Relaxed structures: F-43m InSb(100) on Fm-3m ScN(100)

2 cells of InSb(100) on 4 of ScN(100), with [001] along [011]; the film is strained by −2.4% and −2.4% in the plane and +2.9% along its normal. The learned potential PET-MAD placed the film on the substrate, for up to three pairs of terminations. DFT then relaxed up to 6 Å on each side of the interface, with the rest of the substrate held and the rest of the film rigid, and the same atoms of each slab alone.

The interface (14 In, 40 N, 14 Sb and 40 Sc atoms), relaxed in r2SCAN+rVV10:
108
Lattice="6.3688 0 0 0 6.3688 0 0 0 57.6" pbc="T T F"
Sc 1.592 1.591 7.107
Sc 4.777 1.591 7.107
N 0 3.183 7.08
N 3.185 3.183 7.08
Sc 1.592 4.775 7.107
Sc 4.777 4.775 7.107
N 0 6.367 7.08
N 3.185 6.367 7.08
Sc 0.003 0 9.28
Sc 3.187 0 9.28
N 1.591 1.591 9.264
N 4.775 1.591 9.264
Sc 0.003 3.185 9.28
Sc 3.187 3.185 9.28
N 1.591 4.775 9.264
N 4.775 4.775 9.264
N 0 0 11.5
N 3.184 0 11.5
Sc 1.592 1.592 11.5
Sc 4.777 1.592 11.5
N 0 3.184 11.5
N 3.184 3.184 11.5
Sc 1.592 4.777 11.5
Sc 4.777 4.777 11.5
Sc 0 0 13.751
Sc 3.184 0 13.751
N 1.592 1.592 13.751
N 4.777 1.592 13.751
Sc 0 3.184 13.751
Sc 3.184 3.184 13.751
N 1.592 4.777 13.751
N 4.777 4.777 13.751
N 0 0 16.003
N 3.184 0 16.003
Sc 1.592 1.592 16.003
Sc 4.777 1.592 16.003
N 0 3.184 16.003
N 3.184 3.184 16.003
Sc 1.592 4.777 16.003
Sc 4.777 4.777 16.003
Sc 0 0 18.255
Sc 3.184 0 18.255
N 1.592 1.592 18.255
N 4.777 1.592 18.255
Sc 0 3.184 18.255
Sc 3.184 3.184 18.255
N 1.592 4.777 18.255
N 4.777 4.777 18.255
N 0 0 20.506
N 3.184 0 20.506
Sc 1.592 1.592 20.506
Sc 4.777 1.592 20.506
N 0 3.184 20.506
N 3.184 3.184 20.506
Sc 1.592 4.777 20.506
Sc 4.777 4.777 20.506
Sc 0 0 22.735
Sc 3.183 0.001 22.749
N 4.777 1.592 22.734
Sc 0.001 3.183 22.749
Sc 3.184 3.184 22.735
N 1.592 4.777 22.734
N 4.777 4.777 22.741
N 1.592 1.592 22.762
N 0.007 0.008 25.008
N 3.174 0.01 24.984
Sc 1.592 1.592 24.979
Sc 4.776 1.592 24.993
N 0.01 3.174 24.984
N 3.177 3.177 25.008
Sc 1.592 4.777 24.993
Sc 4.776 4.777 24.962
N 4.776 1.593 27.147
N 1.592 4.777 27.147
N 4.776 4.777 27.105
Sc 3.229 3.228 27.156
Sc 6.344 3.209 27.231
Sc 3.209 6.344 27.231
Sc 6.324 6.324 27.155
N 1.592 1.593 27.336
In 1.591 1.592 29.6
Sb 6.083 3.468 30.371
Sb 3.467 6.085 30.372
In 4.775 1.592 32.072
In 1.591 4.776 32.072
Sb 0.01 0.011 33.755
Sb 3.171 3.173 33.755
In 1.59 1.592 35.42
In 4.775 4.777 35.42
Sb 3.182 0 37.099
Sb 6.367 3.184 37.099
In 4.775 1.592 38.777
In 1.59 4.777 38.777
Sb 6.367 0 40.456
Sb 3.182 3.184 40.456
In 1.59 1.592 42.134
In 4.775 4.777 42.134
Sb 3.182 0 43.813
Sb 6.367 3.184 43.813
In 4.775 1.592 45.491
In 1.59 4.777 45.491
Sb 6.355 0.012 47.153
Sb 3.196 3.173 47.153
In 1.589 1.595 48.863
In 4.772 4.781 48.863
In 4.786 1.604 50.615
Sb 0.313 3.504 50.594
Sb 2.884 6.075 50.599

The strained slab of F-43m InSb(100) alone (14 In and 14 Sb atoms), relaxed in r2SCAN+rVV10:
28
Lattice="6.3688 0 0 0 6.3688 0 0 0 33.6" pbc="T T F"
In 1.591 1.59 6.495
Sb 6.062 3.486 6.633
Sb 3.487 6.061 6.634
In 4.772 1.591 8.398
In 1.588 4.776 8.398
Sb 0.005 0.009 10.091
Sb 3.173 3.177 10.091
In 1.588 1.594 11.756
In 4.772 4.779 11.756
Sb 3.18 0.002 13.434
Sb 6.365 3.186 13.434
In 4.772 1.594 15.113
In 1.588 4.779 15.113
Sb 6.365 0.002 16.791
Sb 3.18 3.186 16.791
In 1.588 1.594 18.47
In 4.772 4.779 18.47
Sb 3.18 0.002 20.148
Sb 6.365 3.186 20.148
In 4.772 1.594 21.827
In 1.588 4.779 21.827
Sb 6.353 0.014 23.488
Sb 3.194 3.175 23.488
In 1.587 1.597 25.199
In 4.77 4.783 25.198
Sb 0.311 3.506 26.93
Sb 2.882 6.077 26.934
In 4.784 1.606 26.95

The interface (14 In, 40 N, 14 Sb and 40 Sc atoms), relaxed in r2SCAN+rVV10:
108
Lattice="6.3688 0 0 0 6.3688 0 0 0 60.48" pbc="T T F"
Sc 1.592 1.591 7.511
Sc 4.777 1.591 7.511
N 0 3.183 7.483
N 3.185 3.183 7.483
Sc 1.592 4.775 7.511
Sc 4.777 4.775 7.511
N 0 6.367 7.483
N 3.185 6.367 7.483
Sc 0.003 0 9.684
Sc 3.187 0 9.684
N 1.591 1.591 9.668
N 4.775 1.591 9.668
Sc 0.003 3.185 9.684
Sc 3.187 3.185 9.684
N 1.591 4.775 9.668
N 4.775 4.775 9.668
N 0 0 11.903
N 3.184 0 11.903
Sc 1.592 1.592 11.903
Sc 4.777 1.592 11.903
N 0 3.184 11.903
N 3.184 3.184 11.903
Sc 1.592 4.777 11.903
Sc 4.777 4.777 11.903
Sc 0 0 14.155
Sc 3.184 0 14.155
N 1.592 1.592 14.155
N 4.777 1.592 14.155
Sc 0 3.184 14.155
Sc 3.184 3.184 14.155
N 1.592 4.777 14.155
N 4.777 4.777 14.155
N 0 0 16.406
N 3.184 0 16.406
Sc 1.592 1.592 16.406
Sc 4.777 1.592 16.406
N 0 3.184 16.406
N 3.184 3.184 16.406
Sc 1.592 4.777 16.406
Sc 4.777 4.777 16.406
Sc 0 0 18.658
Sc 3.184 0 18.658
N 1.592 1.592 18.658
N 4.777 1.592 18.658
Sc 0 3.184 18.658
Sc 3.184 3.184 18.658
N 1.592 4.777 18.658
N 4.777 4.777 18.658
N 0 0 20.91
N 3.184 0 20.91
Sc 1.592 1.592 20.91
Sc 4.777 1.592 20.91
N 0 3.184 20.91
N 3.184 3.184 20.91
Sc 1.592 4.777 20.91
Sc 4.777 4.777 20.91
N 1.592 1.592 23.139
N 4.779 1.59 23.147
Sc 0.003 3.184 23.142
Sc 3.183 3.186 23.15
N 4.777 4.777 23.139
Sc 3.184 6.366 23.142
N 1.594 4.775 23.155
Sc 0.003 6.366 23.151
Sc 1.597 1.591 25.395
Sc 4.777 1.591 25.365
N 0.005 3.188 25.4
N 3.182 3.187 25.395
Sc 1.595 4.773 25.387
Sc 4.777 4.771 25.395
N 0.009 6.359 25.398
N 3.18 6.364 25.4
N 4.788 1.58 27.543
Sc 3.226 0.03 27.577
Sc 6.346 0.022 27.607
N 1.589 1.601 27.553
Sc 6.339 3.142 27.577
Sc 3.217 3.151 27.629
N 1.583 4.785 27.609
N 4.768 4.78 27.553
Sb 1.683 4.685 29.773
In 3.205 0.871 30.87
In 5.5 3.164 30.871
Sb 1.181 1.984 32.523
Sb 4.381 5.187 32.523
In 6.058 0.308 34.205
In 2.817 3.549 34.193
Sb 4.436 1.93 35.887
Sb 1.252 5.115 35.887
In 2.844 0.338 37.566
In 6.029 3.523 37.566
Sb 1.252 1.93 39.244
Sb 4.436 5.115 39.244
In 6.029 0.338 40.923
In 2.844 3.523 40.923
Sb 4.436 1.93 42.601
Sb 1.252 5.115 42.601
In 2.844 0.338 44.28
In 6.029 3.523 44.28
Sb 1.252 1.93 45.959
Sb 4.436 5.115 45.959
In 6.035 0.359 47.626
In 2.829 3.511 47.627
Sb 4.439 1.938 49.337
Sb 1.256 5.125 49.327
In 5.659 3.913 50.919
In 3.228 6.332 50.921
Sb 4.422 5.104 53.047

The strained slab of F-43m InSb(100) alone (14 In and 14 Sb atoms), relaxed in r2SCAN+rVV10:
28
Lattice="6.3688 0 0 0 6.3688 0 0 0 38.4" pbc="T T F"
Sb 1.812 4.551 7.279
In 2.371 0.05 9.174
In 6.316 3.99 9.176
Sb 1.128 1.961 10.793
Sb 4.403 5.237 10.789
In 2.873 3.493 12.433
In 6.036 0.326 12.527
Sb 4.452 1.916 14.158
Sb 1.267 5.101 14.158
In 2.86 0.324 15.837
In 6.044 3.509 15.837
Sb 1.267 1.916 17.515
Sb 4.452 5.101 17.515
In 6.044 0.324 19.194
In 2.86 3.509 19.194
Sb 4.452 1.916 20.872
Sb 1.267 5.101 20.872
In 2.86 0.324 22.551
In 6.044 3.509 22.551
Sb 1.267 1.916 24.229
Sb 4.452 5.101 24.229
In 6.05 0.345 25.897
In 2.845 3.497 25.898
Sb 4.454 1.924 27.608
Sb 1.271 5.111 27.598
In 5.674 3.899 29.189
In 3.243 6.318 29.192
Sb 4.437 5.09 31.318
